Relaxed surfaces of TaGe2 (P6222)

Miller indices refer to the conventional cell with roughly a = 4.9 Å, c = 6.7 Å. A slab's termination, or an adsorbate's site, needn't be the most stable one. Unless it was free, the lattice is the bulk crystal's, which may come from another functional.

A (10-12) slab (24 Ge and 12 Ta atoms), relaxed in PBEsol:
36
Lattice="4.941 0 0 0 10.8882 0 0 0 25.4956" pbc="T T F"
Ge 3.69 0.635 7.539
Ge 4.886 3.825 7.914
Ge 3.737 6.727 8.274
Ta 1.22 10.685 8.48
Ta 2.486 2.737 8.942
Ge 3.701 9.352 9.002
Ta 1.275 5.793 9.318
Ge 0.005 1.743 9.585
Ge 1.21 8.331 9.768
Ge 3.73 4.75 10.055
Ge 2.535 0.449 10.579
Ge 1.192 3.624 11.029
Ta 3.746 7.232 11.03
Ta 0.019 10.243 11.361
Ta 3.677 2.487 11.838
Ge 1.222 6.176 11.897
Ge 2.41 9.139 12.215
Ge 1.255 1.312 12.737
Ge 3.725 5.035 12.759
Ge 4.881 8.096 13.28
Ge 3.693 0.171 13.598
Ta 1.206 3.86 13.658
Ta 2.49 6.992 14.135
Ge 3.663 2.723 14.467
Ta 1.275 10.003 14.465
Ge 0.064 5.897 14.917
Ge 1.259 1.597 15.441
Ge 3.681 8.904 15.728
Ge 2.475 4.604 15.91
Ta 3.745 0.554 16.177
Ge 1.23 7.883 16.494
Ta 0.016 3.61 16.554
Ta 3.691 6.55 17.015
Ge 1.267 10.508 17.222
Ge 2.415 2.522 17.582
Ge 1.22 5.712 17.956

A (10-15) slab (54 Ge and 27 Ta atoms), relaxed in PBEsol:
81
Lattice="4.941 0 0 2.4705 22.4292 0 0 0 26.4646" pbc="T T F"
Ge 6.064 22.148 7.438
Ge 3.833 12.888 7.616
Ge 2.382 6.643 7.706
Ta 3.564 21.108 8.07
Ge 6.065 19.621 8.189
Ta 4.976 5.461 8.402
Ta 1.359 12.172 8.434
Ge 3.463 18.451 8.434
Ge 2.513 3.97 8.523
Ge 3.755 10.603 8.588
Ge 5.023 2.783 8.75
Ge 1.34 9.43 9.055
Ta 6.221 17.045 9.218
Ge 3.803 15.657 9.284
Ta 2.351 1.302 9.408
Ge 4.818 0.121 9.746
Ta 3.824 7.989 9.664
Ge 6.208 14.356 9.706
Ge 1.346 6.809 10.1
Ge 4.916 20.997 10.243
Ta 3.769 12.826 10.422
Ge 3.628 5.36 10.56
Ta 2.445 19.707 10.67
Ge 1.272 11.482 10.877
Ge 4.877 18.354 10.947
Ta 1.176 4.109 10.97
Ge 3.701 2.682 11.249
Ge 3.795 10.164 11.244
Ge 2.54 16.89 11.421
Ge 1.169 1.375 11.738
Ta 1.293 8.817 11.805
Ta 4.985 15.573 11.841
Ge 2.472 14.238 12.22
Ta 6.11 22.418 12.159
Ge 3.72 7.457 12.259
Ge 3.674 21.046 12.588
Ge 1.268 6.115 12.7
Ge 4.977 12.863 12.769
Ge 6.102 19.673 12.955
Ta 3.69 4.717 13.11
Ta 2.532 11.531 13.232
Ta 3.69 18.344 13.354
Ge 1.161 3.389 13.51
Ge 4.977 10.197 13.695
Ge 6.209 16.946 13.765
Ge 3.674 2.015 13.877
Ge 2.471 8.823 14.244
Ge 3.72 15.605 14.205
Ta 1.169 0.644 14.305
Ta 4.984 7.487 14.624
Ta 6.235 14.244 14.659
Ge 6.11 21.687 14.727
Ge 2.54 6.171 15.044
Ge 3.795 12.897 15.221
Ge 3.702 20.379 15.216
Ge 4.876 4.706 15.518
Ta 6.118 18.952 15.495
Ge 6.213 11.579 15.587
Ta 2.444 3.353 15.795
Ge 3.629 17.701 15.904
Ta 3.769 10.236 16.043
Ge 4.915 2.064 16.222
Ge 6.288 16.252 16.365
Ge 2.347 0.51 16.719
Ge 1.266 8.705 16.758
Ta 3.825 15.072 16.8
Ta 7.291 21.759 17.056
Ta 1.279 6.017 17.246
Ge 3.803 7.406 17.18
Ge 6.282 13.631 17.41
Ge 5.023 20.278 17.715
Ge 3.755 12.459 17.877
Ge 2.514 19.091 17.942
Ge 3.46 4.61 18.031
Ta 1.359 10.889 18.031
Ta 4.976 17.598 18.063
Ge 1.122 3.44 18.276
Ta 3.563 1.954 18.394
Ge 3.833 10.173 18.849
Ge 2.384 16.42 18.759
Ge 1.122 0.913 19.027

A (21-32) slab (48 Ge and 24 Ta atoms), relaxed in PBEsol with the first 26 atoms held:
72
Lattice="8.3501 0 0 -2.5026 11.692 0 0 0 26.5467" pbc="T T F"
Ta 0.037 6.768 11.341
Ge -1.76 8.735 11.345
Ge 8.003 0.157 11.599
Ge 1.487 9.166 11.808
Ge -0.321 11.098 11.823
Ge 1.115 2.591 12.055
Ta 3.655 1.826 12.313
Ge 2.972 11.572 12.332
Ta 2.577 4.975 12.556
Ta 6.925 2.279 12.799
Ge 5.128 4.246 12.803
Ge 4.039 7.36 13.057
Ge 0.026 4.677 13.266
Ge 6.567 6.609 13.281
Ge 5.501 9.794 13.512
Ge 1.511 7.083 13.79
Ta -0.31 9.029 13.771
Ta 1.115 0.486 14.014
Ta 2.961 9.482 14.257
Ge 1.164 11.449 14.261
Ge 2.577 2.871 14.515
Ge 6.914 0.188 14.723
Ge 5.105 2.12 14.739
Ge 4.039 5.305 14.97
Ge 0.049 2.594 15.248
Ta 6.578 4.54 15.229
Ge 1.369 1.06 7.602
Ge -0.427 4.149 7.672
Ge 4.113 1.698 7.958
Ta 2.109 3.61 8.128
Ge 3.629 5.822 8.192
Ta 1.097 6.595 8.45
Ta 5.456 4.01 8.584
Ge 2.612 8.996 8.663
Ge 6.907 6.447 8.786
Ge 5.214 8.656 8.798
Ge 4.054 11.458 9.111
Ge 0.041 8.959 9.198
Ta -1.782 10.916 9.445
Ta -0.293 2.259 9.736
Ge 2.288 1.536 9.92
Ta 1.577 11.27 9.906
Ge 1.072 4.612 10.233
Ge 5.488 1.931 10.289
Ge 3.615 3.938 10.384
Ge 2.622 7.095 10.542
Ta 5.155 6.351 10.77
Ge 6.929 4.378 10.877
Ta 4.026 9.44 11.164
Ta 5.496 7.697 15.474
Ta 1.507 4.983 15.668
Ge -0.33 6.92 15.856
Ge -1.379 10.005 16.008
Ge 2.971 7.368 16.113
Ge 1.15 9.27 16.156
Ge 2.537 0.835 16.396
Ta 2.552 11.638 16.603
Ge 4.444 9.864 16.761
Ta 4.005 3.2 16.915
Ta 0.011 0.497 17.026
Ge 6.381 2.216 17.413
Ge 5.591 5.59 17.478
Ge 1.284 2.889 17.605
Ge -0.127 5.052 17.941
Ta 1.288 7.303 18.025
Ge 3.004 5.318 18.202
Ta 0.221 10.508 18.228
Ta 4.511 7.812 18.329
Ge -1.222 8.081 18.309
Ge 3.59 1.286 18.718
Ge 2.578 9.546 18.748
Ge 5.906 10.232 18.981

A (21-32) slab (48 Ge and 24 Ta atoms), relaxed in PBEsol with the first 27 atoms held:
72
Lattice="8.3501 0 0 -2.5026 11.692 0 0 0 26.7705" pbc="T T F"
Ta 5.501 7.689 11.322
Ta 1.499 4.993 11.565
Ge -0.298 6.96 11.569
Ge -1.388 10.074 11.823
Ge 2.949 7.391 12.032
Ge 1.141 9.323 12.047
Ge 2.577 0.816 12.279
Ta 5.117 0.051 12.537
Ge 4.434 9.797 12.556
Ta 4.039 3.2 12.78
Ta 0.037 0.503 13.023
Ge 6.59 2.471 13.027
Ge 5.501 5.585 13.281
Ge 1.487 2.902 13.489
Ge -0.321 4.834 13.505
Ge -1.388 8.019 13.736
Ge 2.972 5.308 14.014
Ta 1.152 7.254 13.995
Ta 0.074 10.403 14.238
Ta 4.423 7.706 14.48
Ge 2.625 9.674 14.484
Ge 4.039 1.096 14.739
Ge 5.873 10.105 14.947
Ge 6.567 0.345 14.963
Ge 5.501 3.53 15.194
Ge 1.511 0.819 15.471
Ta -0.31 2.765 15.452
Ge 8.278 0.241 7.463
Ge -0.113 11.069 7.722
Ge 1.1 2.549 7.9
Ge 3.02 11.594 8.177
Ta 3.605 1.812 8.334
Ge 5.091 4.043 8.428
Ta 2.577 4.865 8.694
Ta 6.939 2.22 8.785
Ge 4.08 7.227 8.893
Ge 0.016 4.712 9.018
Ge 6.688 6.881 8.991
Ge 5.531 9.707 9.257
Ge 1.516 7.221 9.411
Ta -0.331 9.112 9.678
Ta 1.124 0.514 9.983
Ta 3.034 9.505 10.135
Ge 1.178 11.408 10.068
Ge 2.55 2.832 10.444
Ge 6.912 0.146 10.516
Ge 5.074 2.132 10.603
Ge 4.091 5.332 10.777
Ta 6.611 4.574 11.003
Ge 0.033 2.62 11.095
Ta 6.955 5.92 15.696
Ta 2.965 3.216 15.875
Ge 1.129 5.153 16.069
Ge 0.094 8.259 16.194
Ge 4.425 5.603 16.327
Ge 2.616 7.512 16.358
Ta 4.029 9.892 16.846
Ge 1.589 10.807 16.913
Ta 5.461 1.493 17.04
Ge 5.915 8.101 16.99
Ta -1.007 10.411 17.225
Ge 7.85 0.478 17.551
Ge 7.012 3.806 17.71
Ge 2.797 1.165 17.823
Ge 1.312 3.282 18.138
Ta 2.74 5.562 18.238
Ge 4.413 3.506 18.411
Ta 1.585 8.597 18.423
Ge 0.193 6.289 18.468
Ta 5.926 6.038 18.562
Ge 4.006 7.841 18.953
Ge -1.012 8.427 19.195

A (10-14) slab (42 Ge and 21 Ta atoms), relaxed in PBEsol:
63
Lattice="4.941 0 0 0 18.3923 0 0 0 25.8708" pbc="T T F"
Ge 1.295 16.977 7.22
Ge 4.841 10.801 7.754
Ge 1.169 3.89 7.927
Ta 3.764 16.358 8.102
Ge 1.236 14.794 8.37
Ta 2.499 9.662 8.537
Ta 3.623 2.828 8.629
Ge 1.199 1.418 8.832
Ge 0.042 8.196 8.758
Ge 3.775 13.657 8.907
Ge 2.543 7.021 9.08
Ge 3.681 0.221 9.237
Ta 1.34 12.268 9.621
Ta 4.877 5.602 9.809
Ta 1.243 17.156 10.037
Ge 3.809 11.119 10.136
Ge 2.409 4.433 10.17
Ge 3.695 15.829 10.585
Ge 1.158 9.706 10.703
Ge 0.051 2.882 10.785
Ge 1.28 14.551 11.047
Ta 3.661 8.493 11.194
Ta 2.491 1.619 11.277
Ge 1.243 7.096 11.596
Ta 3.724 13.245 11.688
Ge 4.897 0.286 11.759
Ge 3.662 5.811 12.097
Ge 1.219 11.921 12.242
Ge 2.462 17.35 12.381
Ta 1.2 4.471 12.568
Ge 3.711 10.604 12.782
Ta 0.013 16.052 12.935
Ge 3.711 3.109 13.089
Ta 1.2 9.242 13.303
Ge 2.462 14.755 13.49
Ge 1.219 1.792 13.629
Ge 3.662 7.902 13.774
Ge 4.897 13.427 14.112
Ta 3.724 0.467 14.183
Ge 1.243 6.617 14.275
Ta 2.491 12.094 14.594
Ta 3.661 5.22 14.677
Ge 1.28 17.554 14.823
Ge 0.051 10.831 15.086
Ge 1.158 4.006 15.168
Ge 3.695 16.276 15.286
Ge 3.809 2.594 15.735
Ge 2.409 9.279 15.701
Ta 1.243 14.949 15.834
Ta 4.877 8.111 16.061
Ta 1.34 1.445 16.25
Ge 3.681 13.491 16.634
Ge 2.543 6.692 16.79
Ge 3.775 0.056 16.964
Ge 1.199 12.295 17.039
Ge 0.042 5.517 17.113
Ta 3.623 10.885 17.242
Ta 2.499 4.051 17.334
Ge 1.236 17.311 17.501
Ta 3.764 15.747 17.769
Ge 1.169 9.823 17.943
Ge 4.841 2.911 18.117
Ge 1.295 15.128 18.65

A (22-41) slab (54 Ge and 27 Ta atoms), relaxed in PBEsol with the first 27 atoms held:
81
Lattice="8.5581 0 0 4.2791 13.6875 0 0 0 25.4489" pbc="T T F"
Ta 4.279 5.729 11.095
Ge 7.154 5.729 11.095
Ge 9.962 5.729 11.095
Ta 2.14 1.092 11.5
Ge 4.981 1.089 11.519
Ge 7.856 1.096 11.481
Ge 3.577 3.296 11.924
Ta 6.419 3.299 11.905
Ge 9.26 3.303 11.886
Ta 4.279 12.35 12.31
Ge 7.154 12.35 12.31
Ge 9.962 12.35 12.31
Ge 4.981 7.709 12.734
Ge 7.856 7.716 12.696
Ta 10.698 7.713 12.715
Ge 3.577 9.916 13.139
Ta 6.419 9.92 13.12
Ge 9.26 9.923 13.101
Ge 2.875 5.283 13.525
Ge 5.683 5.283 13.525
Ta 8.558 5.283 13.525
Ge 0.702 0.643 13.949
Ge 3.577 0.65 13.911
Ta 6.419 0.646 13.93
Ta 2.14 2.853 14.335
Ge 4.981 2.857 14.316
Ge 7.856 2.85 14.354
Ge 6.908 13.089 7.424
Ge 10.219 13.357 7.48
Ta 4.276 13.219 7.626
Ge 7.803 8.583 7.815
Ge 4.877 8.488 7.918
Ge 3.634 10.764 8.062
Ta 10.642 8.614 8.167
Ge 9.255 10.797 8.171
Ta 6.399 10.703 8.422
Ge 2.689 6.061 8.543
Ge 5.926 6.174 8.536
Ta 8.593 6.275 8.802
Ge 0.666 1.623 8.944
Ge 3.554 1.578 8.967
Ta 6.431 1.559 9.267
Ge 7.899 3.778 9.27
Ge 4.999 3.767 9.406
Ta 2.148 3.726 9.607
Ge 11.442 12.726 9.845
Ta 8.562 12.823 9.759
Ge 5.676 12.849 9.87
Ge 3.603 8.127 10.249
Ta 6.407 8.182 10.347
Ge 9.217 8.177 10.392
Ge 4.942 10.386 10.645
Ta 10.689 10.333 10.718
Ge 7.864 10.392 10.689
Ge 5.699 11.887 14.734
Ge 11.446 11.945 14.826
Ta 8.591 11.962 14.799
Ge 3.613 7.263 15.086
Ta 6.441 7.305 15.144
Ge 9.216 7.238 15.17
Ge 4.964 9.459 15.449
Ta 10.716 9.423 15.527
Ge 7.916 9.527 15.581
Ta 4.27 4.849 15.925
Ge 1.53 4.767 16.136
Ta 2.151 0.246 16.222
Ge 7.021 4.875 16.169
Ge 4.999 0.21 16.461
Ta 6.429 2.342 16.494
Ge 7.945 0.189 16.619
Ge 3.542 2.434 16.812
Ge 9.183 2.43 16.768
Ta 4.357 11.357 17.054
Ta 10.72 7.028 17.332
Ge 10.23 11.448 17.31
Ge 6.996 11.59 17.283
Ge 4.986 6.802 17.602
Ge 7.969 6.832 17.598
Ta 6.4 9 17.668
Ge 9.163 9.128 17.942
Ge 3.604 9.038 18.04
